Relaxed surfaces of CaNi2Ge2 (I4/mmm)

Miller indices refer to the conventional cell with roughly a = 4.1 Å, c = 9.8 Å. A slab's termination, or an adsorbate's site, needn't be the most stable one. Unless it was free, the lattice is the bulk crystal's, which may come from another functional.

A (103) slab (6 Ca, 12 Ge and 12 Ni atoms), relaxed in r2SCAN:
30
Lattice="4.0445 0 0 -2.0222 7.8613 0 0 0 29.1667" pbc="T T F"
Ni 2.022 1.534 7.911
Ge 0 7.126 7.945
Ca 2.022 4.81 8.204
Ge 0 2.464 8.307
Ni 0 0.11 8.766
Ni 0 6.312 10.131
Ge 0 3.991 10.449
Ca 2.022 1.639 10.744
Ge 2.022 7.103 10.966
Ni 2.022 4.79 11.354
Ni 0 3.218 12.666
Ge 0 0.903 13.028
Ca 0 6.363 13.309
Ge 2.022 3.963 13.554
Ni 2.022 1.653 13.949
Ni 0 0.082 15.218
Ge 2.022 5.634 15.612
Ca 0 3.234 15.858
Ge 2.022 0.832 16.139
Ni 0 6.378 16.5
Ni 2.022 4.807 17.813
Ge 2.022 2.494 18.2
Ca 0 0.096 18.422
Ge 0 5.605 18.718
Ni 0 3.285 19.036
Ni 2.022 1.626 20.401
Ge 0 7.133 20.86
Ca 2.022 4.787 20.962
Ge 0 2.47 21.221
Ni 0 0.202 21.256

A (112) slab (6 Ca, 12 Ge and 12 Ni atoms), relaxed in r2SCAN:
30
Lattice="5.7197 0 0 0 5.7596 0 0 0 28.7397" pbc="T T F"
Ge 0 3.209 7.497
Ca 2.86 4.392 8.096
Ni 1.281 1.538 8.383
Ni 4.439 1.538 8.383
Ge 0 5.415 8.755
Ge 2.86 1.834 9.992
Ni 1.434 0.067 10.61
Ni 4.286 0.067 10.61
Ca 0 2.964 10.696
Ge 2.86 4.096 11.292
Ge 0 0.373 12.448
Ca 2.86 1.517 13.13
Ni 1.43 4.41 13.099
Ni 4.29 4.41 13.099
Ge 0 2.679 13.801
Ge 2.86 4.66 14.938
Ca 0 0.062 15.61
Ni 1.43 2.929 15.641
Ni 4.289 2.929 15.641
Ge 2.86 1.206 16.291
Ge 0 3.243 17.448
Ca 2.86 4.375 18.044
Ni 1.426 1.513 18.13
Ni 4.294 1.513 18.13
Ge 0 5.505 18.748
Ge 2.86 1.924 19.984
Ni 1.579 0.041 20.357
Ni 4.141 0.041 20.357
Ca 0 2.947 20.643
Ge 2.86 4.13 21.242

A (101) slab (8 Ca, 16 Ge and 16 Ni atoms), relaxed in r2SCAN:
40
Lattice="4.0445 0 0 0 10.7859 0 0 0 30.0174" pbc="T T F"
Ca 0 0.27 7.757
Ge 0 3.379 8.727
Ge 2.022 8.896 8.725
Ni 2.022 2.325 8.814
Ni 0 7.877 8.835
Ge 0 5.796 9.759
Ge 2.022 0.387 10.011
Ni 2.022 6.971 10.229
Ni 0 1.589 10.35
Ca 2.022 3.913 11.235
Ca 0 9.265 11.3
Ni 0 6.194 12.073
Ni 2.022 0.833 12.279
Ge 2.022 7.257 12.587
Ge 0 1.936 12.666
Ge 0 4.386 13.617
Ge 2.022 9.721 13.654
Ni 0 0.059 14.053
Ni 2.022 5.446 14.068
Ca 2.022 2.398 15.041
Ca 0 7.715 14.977
Ni 0 4.667 15.949
Ni 2.022 10.054 15.964
Ge 0 0.392 16.363
Ge 2.022 5.727 16.4
Ge 0 2.856 17.43
Ge 2.022 8.177 17.351
Ni 0 9.28 17.739
Ni 2.022 3.918 17.944
Ca 2.022 0.847 18.717
Ca 0 6.2 18.783
Ni 2.022 8.524 19.668
Ni 0 3.141 19.789
Ge 0 9.725 20.006
Ge 2.022 4.317 20.258
Ni 2.022 2.235 21.183
Ni 0 7.787 21.203
Ge 0 1.216 21.292
Ge 2.022 6.734 21.29
Ca 2.022 9.842 22.261

A (100) slab (6 Ca, 12 Ge and 12 Ni atoms), relaxed in r2SCAN:
30
Lattice="4.0445 0 0 0 9.9989 0 0 0 25.1312" pbc="T T F"
Ge 0 3.599 7.342
Ge 0 6.4 7.342
Ca 0 0 7.556
Ni 2.022 2.613 7.767
Ni 2.022 7.386 7.767
Ca 2.022 4.999 9.416
Ni 0 2.492 9.47
Ni 0 7.507 9.47
Ge 2.022 1.284 9.611
Ge 2.022 8.715 9.611
Ge 0 3.682 11.502
Ge 0 6.317 11.502
Ca 0 0 11.618
Ni 2.022 2.496 11.597
Ni 2.022 7.503 11.597
Ni 0 2.504 13.534
Ca 2.022 4.999 13.513
Ni 0 7.495 13.534
Ge 2.022 1.317 13.629
Ge 2.022 8.681 13.629
Ge 0 3.715 15.52
Ge 0 6.283 15.52
Ca 0 0 15.715
Ni 2.022 2.507 15.662
Ni 2.022 7.492 15.662
Ni 0 2.387 17.365
Ni 0 7.612 17.365
Ca 2.022 4.999 17.575
Ge 2.022 1.401 17.79
Ge 2.022 8.598 17.79

A (102) slab (14 Ca, 28 Ge and 28 Ni atoms), relaxed in r2SCAN:
70
Lattice="8.0889 0 0 0 12.8612 0 0 0 26.0253" pbc="T T F"
Ca 0.003 0.17 7.787
Ni 4.043 9.637 7.899
Ni 0.001 9.72 7.884
Ge 2.05 10.674 8.14
Ge 6.039 10.67 8.139
Ge 4.044 7.427 8.378
Ge 0 7.487 8.364
Ni 2.02 8.435 9.034
Ni 6.068 8.434 9.033
Ca 2.018 5.209 9.125
Ca 6.07 5.207 9.122
Ni 2.02 1.91 9.469
Ni 6.067 1.911 9.462
Ge -0.001 2.917 9.629
Ge 4.044 2.92 9.693
Ge 2.065 12.535 9.943
Ge 6.02 12.535 9.929
Ni 4.045 0.737 10.644
Ni 8.084 0.703 10.622
Ni 0.003 7.091 10.667
Ni 4.042 7.086 10.682
Ca 0 10.327 10.666
Ca 4.043 10.32 10.653
Ge 2.022 8.024 11.355
Ge 6.067 8.02 11.35
Ge 0.002 4.886 11.476
Ge 4.043 4.888 11.495
Ca 2.015 2.631 12.238
Ca 6.074 2.633 12.238
Ni 2.017 5.841 12.206
Ni 6.073 5.841 12.194
Ni 6.065 12.266 12.238
Ni 2.025 12.257 12.256
Ge 4.047 0.319 12.964
Ge 8.087 0.325 12.951
Ge 2.024 10.064 13.074
Ge 6.064 10.069 13.061
Ni 0.006 4.548 13.819
Ni 4.038 4.548 13.831
Ca 0.007 7.758 13.788
Ca 4.038 7.755 13.788
Ni 4.046 10.984 13.787
Ni 8.086 10.993 13.77
Ge 2.021 5.503 14.549
Ge 6.068 5.501 14.53
Ge 0 2.365 14.67
Ge 4.044 2.369 14.675
Ni 6.069 3.303 15.343
Ca 2.022 0.062 15.359
Ca 6.068 0.069 15.373
Ni 2.019 3.298 15.359
Ni 2.027 9.686 15.403
Ni 6.066 9.651 15.381
Ge 4.092 10.715 16.097
Ge 8.046 10.715 16.082
Ge 6.068 7.469 16.332
Ge 2.023 7.472 16.396
Ni 0.002 8.479 16.556
Ni 4.044 8.478 16.563
Ca 0.004 5.18 16.9
Ca 4.041 5.182 16.903
Ni 0.002 1.954 16.991
Ni 4.043 1.954 16.993
Ge 6.068 2.961 17.647
Ge 2.022 2.902 17.662
Ge 4.072 12.58 17.886
Ge 8.061 12.576 17.885
Ni 2.021 0.668 18.141
Ni 6.069 0.752 18.126
Ca 2.019 10.218 18.238

A (102) slab (7 Ca, 14 Ge and 14 Ni atoms), relaxed in r2SCAN with the first 12 atoms held:
35
Lattice="4.0445 0 0 0 12.8612 0 0 0 26.0253" pbc="T T F"
Ge 2.022 8.022 11.398
Ge 0 4.911 11.483
Ca 2.022 2.615 12.227
Ni 2.022 5.83 12.227
Ni 2.022 12.261 12.227
Ge 0 0.319 12.971
Ge 2.022 10.069 13.055
Ni 0 4.558 13.799
Ca 0 7.774 13.799
Ni 0 10.989 13.799
Ge 2.022 5.478 14.543
Ge 0 2.367 14.627
Ca 0 0.205 7.782
Ni 0 9.704 7.894
Ge 2.022 10.71 8.055
Ge 0 7.491 8.403
Ni 2.022 8.48 9.045
Ca 2.022 5.229 9.131
Ni 2.022 1.889 9.378
Ge 0 2.918 9.601
Ge 2.022 12.535 9.948
Ni 0 0.734 10.638
Ni 0 7.117 10.693
Ca 0 10.326 10.663
Ca 2.022 0.053 15.37
Ni 2.022 3.281 15.353
Ni 2.022 9.696 15.385
Ge 0 10.709 16.125
Ge 2.022 7.472 16.286
Ni 0 8.46 16.516
Ni 0 2.028 16.944
Ca 0 5.211 16.911
Ge 2.022 2.997 17.666
Ge 0 12.642 17.837
Ni 2.022 0.78 18.091

A (305) slab (10 Ca, 20 Ge and 20 Ni atoms), relaxed in r2SCAN with the first 20 atoms held:
50
Lattice="4.0445 0 0 -2.0222 18.0883 0 0 0 27.037" pbc="T T F"
Ni 0 11.494 11.423
Ge 0 0.793 11.525
Ca 0 8.291 11.702
Ge 0 15.789 11.879
Ni 0 5.088 11.981
Ni 2.022 16.77 12.54
Ge 2.022 6.069 12.643
Ca 2.022 13.567 12.82
Ge 0 2.976 12.997
Ni 2.022 10.364 13.099
Ni 2.022 3.957 13.658
Ge 0 11.344 13.761
Ca 2.022 0.754 13.938
Ge 2.022 8.252 14.115
Ni 0 15.639 14.217
Ni 0 9.233 14.776
Ge 2.022 16.62 14.878
Ca 0 6.03 15.056
Ge 0 13.528 15.233
Ni 0 2.827 15.335
Ni 2.023 2.056 7.934
Ge 0 3.074 8.077
Ge 0 17.977 8.559
Ni 0.001 7.331 9.066
Ni 0 0.921 9.183
Ge 2.023 8.35 9.229
Ca 2.022 15.836 9.5
Ge 0 5.139 9.633
Ni 2.022 12.636 10.175
Ni 2.023 6.188 10.307
Ge 0 13.642 10.327
Ca 2.022 3.012 10.584
Ge 2.022 10.43 10.758
Ni 0 17.905 10.889
Ni 2.022 14.494 15.863
Ge 2.022 3.906 15.967
Ca 2.022 11.291 16.162
Ni 2.023 8.016 16.496
Ge 0.001 0.72 16.576
Ni 2.023 1.749 16.71
Ge 0 9.136 17.064
Ca 0 16.527 17.248
Ni 0 13.296 17.611
Ge 2.023 5.92 17.768
Ni 0 6.987 17.848
Ca 0 3.613 18.166
Ge 2.022 14.343 18.181
Ge -0.001 11.15 18.77
Ni 2.022 12.168 18.85
Ca 2.022 8.832 19.271

A (215) slab (8 Ca, 16 Ge and 16 Ni atoms), relaxed in r2SCAN:
40
Lattice="8.1172 0 0 -3.0792 7.5105 0 0 0 25.0808" pbc="T T F"
Ge 5.314 0.817 7.616
Ni 3.145 0.222 7.843
Ca 2.162 5.158 7.926
Ge 1.806 2.038 8.128
Ni 4.017 2.579 8.353
Ge -0.825 5.907 8.846
Ni 5.066 5.404 9.11
Ca -1.024 2.845 9.154
Ge 3.766 7.295 9.37
Ni 1.017 0.31 9.483
Ni 2.007 3.036 10.252
Ge 4.258 3.666 10.334
Ca 4.049 0.519 10.57
Ge 0.745 4.945 10.724
Ni 3.012 5.596 10.867
Ni 7.123 0.651 11.524
Ge 1.229 1.326 11.614
Ca -2.021 5.713 11.869
Ge 5.92 2.568 12.085
Ni 0.029 3.262 12.191
Ni 1.035 5.826 12.889
Ge 3.261 6.519 12.996
Ca 3.085 3.374 13.212
Ge 2.914 0.251 13.466
Ni 5.137 0.926 13.557
Ni 6.17 3.491 14.214
Ge 0.319 4.142 14.357
Ca 0.095 1.058 14.511
Ge 4.923 5.421 14.747
Ni -0.943 6.051 14.829
Ni 3.127 1.267 15.598
Ge 5.415 1.792 15.711
Ca 2.088 6.242 15.927
Ni 4.115 3.683 15.971
Ge 1.889 3.18 16.235
Ni 5.164 6.508 16.728
Ge -0.742 7.049 16.953
Ni 0.999 1.354 17.238
Ca -1.098 3.929 17.155
Ge 6.947 0.76 17.465

A (001) slab (3 Ca, 6 Ge and 6 Ni atoms), relaxed in r2SCAN with the first 5 atoms held:
15
Lattice="4.0445 0 0 0 4.0445 0 0 0 28.7016" pbc="T T F"
Ca 2.022 2.022 12.509
Ge 0 0 13.826
Ni 2.022 0 15.009
Ni 0 2.022 15.009
Ge 2.022 2.022 16.192
Ca 0 0 7.784
Ge 2.022 2.022 8.757
Ni 2.022 0 10.021
Ni 0 2.022 10.021
Ge 0 0 11.207
Ca 0 0 17.472
Ge 2.022 2.022 18.826
Ni 2.022 0 19.972
Ni 0 2.022 19.972
Ge 0 0 21.069

A (305) slab (20 Ca, 40 Ge and 40 Ni atoms), relaxed in r2SCAN:
100
Lattice="8.0889 0 0 -2.0222 18.0883 0 0 0 26.1986" pbc="T T F"
Ge -0.001 7.804 7.69
Ge 4.044 7.816 7.693
Ca -0.002 0.261 7.783
Ni 2.024 14.981 8.138
Ni 6.068 15.064 8.119
Ge 0.029 16.023 8.321
Ge 4.018 16.026 8.319
Ni 2.02 8.226 8.535
Ni 6.068 8.226 8.536
Ca 2.024 5.38 8.682
Ca 6.067 5.38 8.681
Ge 2.023 12.822 8.794
Ge 6.068 12.882 8.775
Ni 2.023 2.118 9.31
Ni 6.07 2.117 9.314
Ge 0.002 3.132 9.402
Ni 0.001 13.86 9.369
Ni 4.046 13.86 9.365
Ge 4.047 3.141 9.456
Ca -0.005 10.533 9.538
Ca 4.049 10.536 9.542
Ni 0 7.37 10.038
Ni 4.044 7.375 10.038
Ge 0.047 18.017 9.968
Ge 4.003 18.018 9.979
Ni 0.005 1.005 10.572
Ni 4.045 1.044 10.587
Ge 2.021 8.332 10.785
Ge 6.067 8.328 10.787
Ca 2.024 15.85 10.844
Ca 6.066 15.858 10.858
Ge 0.001 5.234 11.069
Ge 4.046 5.243 11.08
Ni 2.021 12.609 11.092
Ni 6.062 12.615 11.073
Ni 2.019 6.216 11.736
Ni 6.072 6.211 11.744
Ge -0.004 13.58 11.711
Ge 4.043 13.587 11.71
Ca 2.017 3.049 12.028
Ca 6.074 3.048 12.029
Ge 2.023 10.515 12.109
Ge 6.064 10.519 12.099
Ni 0.002 17.916 12.293
Ni 4.042 17.911 12.307
Ni -0.002 11.488 12.766
Ni 4.045 11.494 12.772
Ge 0.001 0.807 12.925
Ge 4.042 0.805 12.935
Ca -0.001 8.293 13.1
Ca 4.045 8.289 13.098
Ge 0.002 15.777 13.264
Ge 4.043 15.775 13.274
Ni 0 5.088 13.426
Ni 4.047 5.093 13.432
Ni 2.02 16.754 13.906
Ni 6.069 16.76 13.892
Ge 2.021 6.067 14.09
Ge 6.069 6.063 14.1
Ca 2.027 13.533 14.171
Ca 6.059 13.533 14.17
Ge 0.001 2.994 14.488
Ge 4.049 3.001 14.487
Ni 2.025 10.366 14.463
Ni 6.061 10.371 14.454
Ni 2.024 3.972 15.107
Ni 6.072 3.967 15.126
Ge -0.002 11.339 15.119
Ge 4.043 11.347 15.13
Ca 6.067 0.724 15.341
Ca 2.021 0.731 15.354
Ge 2.024 8.249 15.413
Ge 6.066 8.254 15.412
Ni -0.001 15.538 15.611
Ni 4.04 15.577 15.627
Ni 0.001 9.207 16.161
Ni 4.045 9.212 16.161
Ge 1.976 16.653 16.231
Ge 6.108 16.652 16.219
Ca -0.005 6.045 16.657
Ca 4.049 6.049 16.661
Ge -0.002 13.441 16.742
Ni -0.002 2.722 16.834
Ni 4.043 2.722 16.83
Ge 4.043 13.45 16.796
Ni 2.021 14.463 16.889
Ni 6.063 14.465 16.885
Ge 6.065 3.7 17.424
Ge 2.021 3.759 17.405
Ca 2.02 11.202 17.517
Ca 6.066 11.202 17.517
Ni 2.024 8.356 17.664
Ni 6.066 8.356 17.663
Ge 0.027 0.556 17.88
Ge 4.016 0.558 17.878
Ni 6.066 1.518 18.08
Ni 2.021 1.6 18.06
Ca 4.046 16.32 18.416
Ge 0 8.766 18.505
Ge 4.045 8.777 18.509

A (101) slab (4 Ca, 8 Ge and 8 Ni atoms), relaxed in r2SCAN with the first 7 atoms held:
20
Lattice="4.0445 0 0 -2.0222 5.393 0 0 0 29.0801" pbc="T T F"
Ni 2.022 0.801 12.197
Ge 0 1.897 12.64
Ge 0 4.339 13.628
Ni 0 0.042 14.071
Ca 2.022 2.36 15.009
Ni 0 4.677 15.946
Ge 0 0.381 16.39
Ca 0 0.187 7.726
Ge 0 3.416 8.616
Ni 2.022 2.358 8.738
Ge 2.022 0.406 9.929
Ni 0 1.609 10.264
Ca 2.022 3.871 11.264
Ge 0 2.837 17.382
Ni 2.022 3.923 17.848
Ca 2.022 0.842 18.752
Ni 0 3.184 19.69
Ge 2.022 4.356 20.147
Ni 2.022 2.324 21.133
Ge 0 1.303 21.203

A (105) slab (12 Ca, 24 Ge and 24 Ni atoms), relaxed in r2SCAN:
60
Lattice="4.0445 0 0 0 22.5593 0 0 0 25.7758" pbc="T T F"
Ca 0 0.166 7.716
Ge 2.022 2.38 7.935
Ge 0 13.551 7.967
Ni 2.022 4.629 8.334
Ni 0 15.769 8.334
Ni 0 3.094 8.824
Ge 0 5.462 8.916
Ni 2.022 14.209 8.925
Ge 2.022 16.604 8.885
Ca 0 18.884 9.314
Ge 2.022 21.175 9.343
Ca 2.022 7.748 9.385
Ge 0 10.055 9.714
Ni 2.022 0.916 9.815
Ni 0 12.37 9.905
Ni 0 21.784 10.533
Ge 0 1.595 10.704
Ni 2.022 10.634 10.715
Ge 2.022 12.941 10.897
Ca 2.022 4.023 11.069
Ca 0 15.327 11.166
Ge 2.022 17.686 11.339
Ge 0 6.395 11.364
Ni 2.022 20.049 11.427
Ni 0 8.707 11.644
Ni 2.022 6.942 12.433
Ni 0 18.182 12.426
Ge 0 20.522 12.506
Ge 2.022 9.287 12.632
Ca 2.022 0.38 12.799
Ca 0 11.706 12.976
Ge 0 2.799 13.144
Ni 0 5.144 13.343
Ge 2.022 14.123 13.27
Ni 2.022 16.464 13.35
Ni 2.022 3.379 14.131
Ni 0 14.596 14.348
Ge 2.022 5.691 14.412
Ge 0 16.959 14.436
Ca 2.022 19.318 14.61
Ca 0 8.063 14.706
Ge 0 21.704 14.879
Ni 0 1.452 15.061
Ge 2.022 10.491 15.072
Ni 2.022 12.862 15.243
Ni 2.022 22.275 15.87
Ni 0 11.17 15.961
Ge 2.022 2.031 16.062
Ca 0 4.338 16.39
Ge 0 13.47 16.433
Ca 2.022 15.761 16.462
Ge 2.022 6.624 16.859
Ge 0 18.042 16.891
Ni 0 20.437 16.851
Ni 2.022 8.992 16.952
Ni 0 7.457 17.441
Ni 2.022 18.876 17.441
Ge 0 9.706 17.841
Ge 2.022 21.094 17.808
Ca 2.022 11.92 18.059

A (109) slab (10 Ca, 20 Ge and 20 Ni atoms), relaxed in r2SCAN with the first 21 atoms held:
50
Lattice="4.0445 0 0 -2.0222 18.8743 0 0 0 27.1416" pbc="T T F"
Ge 0 9.473 11.458
Ni 2.022 13.686 11.527
Ca 2.022 3.274 11.795
Ni 0 11.736 12.063
Ge 2.022 15.95 12.132
Ge 0 5.573 12.529
Ni 2.022 9.786 12.599
Ca 0 18.249 12.867
Ni 0 7.836 13.134
Ge 2.022 12.05 13.204
Ge 0 1.673 13.601
Ni 2.022 5.886 13.67
Ca 0 14.349 13.938
Ni 0 3.936 14.206
Ge 2.022 8.15 14.275
Ni 2.022 1.986 14.741
Ge 2.022 16.647 14.672
Ca 0 10.449 15.009
Ni 0 0.036 15.277
Ge 2.022 4.25 15.346
Ge 2.022 12.747 15.743
Ca 0 0.07 7.769
Ge 2.022 2.215 8.314
Ca 2.022 14.987 8.786
Ni 2.022 4.315 9.198
Ge 0 17.184 9.168
Ni 0 2.686 9.406
Ge 0 5.015 9.932
Ca 2.022 11.132 9.9
Ni 2.022 0.532 9.976
Ge 0 13.339 10.288
Ni 2.022 17.551 10.426
Ca 2.022 7.189 10.822
Ge 0 0.95 11.033
Ni 0 15.626 10.992
Ni 0 16.98 15.783
Ca 0 6.518 16.048
Ni 2.022 15.008 16.319
Ge 2.022 0.339 16.405
Ge 2.022 8.826 16.826
Ni 0 13.095 16.842
Ca 0 2.596 17.085
Ni 2.022 11.085 17.397
Ge 0 15.332 17.382
Ni 0 9.21 17.899
Ge 2.022 4.753 17.967
Ni 2.022 7.104 18.438
Ge 0 11.447 18.439
Ni 0 5.46 18.689
Ge 0 7.565 19.473

A (001) slab (6 Ca, 12 Ge and 12 Ni atoms), relaxed in r2SCAN:
30
Lattice="4.0445 0 0 0 8.0889 0 0 0 30.0184" pbc="T T F"
Ca 0 8.087 7.865
Ge 2.022 2.053 8.838
Ge 2.022 6.035 8.837
Ni 2.022 -0.001 10.039
Ni 0 2.054 10.027
Ni 2.022 4.044 10.036
Ni 0 6.033 10.028
Ge 0 4.044 11.21
Ge 0 8.088 11.175
Ca 2.022 2.019 12.53
Ca 2.022 6.069 12.528
Ge 0 4.042 13.831
Ge 0 8.088 13.827
Ni 0 2.016 15.01
Ni 2.022 4.051 15.009
Ni 0 6.069 15.01
Ni 2.022 8.087 15.009
Ge 2.022 2.025 16.187
Ge 2.022 6.068 16.192
Ca 0 4.048 17.488
Ca 0 8.086 17.49
Ge 2.022 2.023 18.809
Ge 2.022 6.068 18.843
Ni 2.022 0.033 19.99
Ni 0 2.023 19.982
Ni 2.022 4.013 19.992
Ni 0 6.067 19.979
Ge 0 0.031 21.181
Ge 0 4.014 21.18
Ca 2.022 6.069 22.154

A (105) slab (6 Ca, 12 Ge and 12 Ni atoms), relaxed in r2SCAN with the first 12 atoms held:
30
Lattice="4.0445 0 0 -2.0222 11.2796 0 0 0 25.4917" pbc="T T F"
Ge 0 1.632 10.811
Ca 2.022 4.029 11.095
Ge 0 6.425 11.379
Ni 0 8.762 11.543
Ni 2.022 6.949 12.44
Ge 2.022 9.286 12.604
Ca 2.022 0.403 12.888
Ge 0 2.8 13.172
Ni 0 5.137 13.336
Ni 2.022 3.324 14.232
Ge 2.022 5.661 14.396
Ca 0 8.057 14.681
Ca 0 0.121 7.76
Ge 2.022 2.331 7.871
Ni 2.022 4.557 8.343
Ni 0 2.991 8.863
Ge 0 5.369 8.937
Ca 2.022 7.667 9.37
Ge 0 9.963 9.473
Ni 2.022 1.025 9.842
Ni 2.022 10.552 10.637
Ge 2.022 10.451 14.982
Ni 0 1.497 15.131
Ni 0 11.009 15.968
Ge 2.022 2.036 16.179
Ca 0 4.383 16.422
Ge 2.022 6.672 16.874
Ni 2.022 9.074 16.899
Ni 0 7.499 17.458
Ge 0 9.717 17.84

A (107) slab (8 Ca, 16 Ge and 16 Ni atoms), relaxed in r2SCAN with the first 16 atoms held:
40
Lattice="4.0445 0 0 -2.0222 15.0125 0 0 0 26.5738" pbc="T T F"
Ni 0 12.031 11.214
Ca 2.022 3.572 11.551
Ni 2.022 10.125 11.887
Ge 0 5.917 12.119
Ge 2.022 12.425 12.329
Ni 0 8.218 12.561
Ca 0 14.771 12.898
Ni 2.022 6.311 13.234
Ge 0 2.103 13.466
Ge 2.022 8.612 13.676
Ni 0 4.404 13.908
Ca 0 10.957 14.244
Ni 2.022 2.497 14.581
Ge 2.022 13.302 14.813
Ge 2.022 4.798 15.023
Ni 0 0.591 15.255
Ca 0 0.081 7.757
Ge 2.022 2.259 8.147
Ni 2.022 4.415 8.885
Ca 2.022 11.232 9.066
Ni 0 2.805 9.205
Ge 0 13.446 9.278
Ge 0 5.161 9.57
Ni 2.022 0.707 9.932
Ca 2.022 7.398 10.284
Ni 2.022 13.9 10.512
Ge 0 9.699 10.693
Ge 0 1.196 10.956
Ca 0 7.115 15.56
Ni 0 13.731 15.879
Ge 2.022 9.467 16.171
Ge 2.022 0.981 16.363
Ni 2.022 11.761 16.572
Ca 0 3.275 16.878
Ni 0 9.923 17.218
Ge 2.022 5.496 17.596
Ge 0 12.2 17.588
Ni 2.022 7.875 17.909
Ni 0 6.25 18.271
Ge 0 8.404 18.914
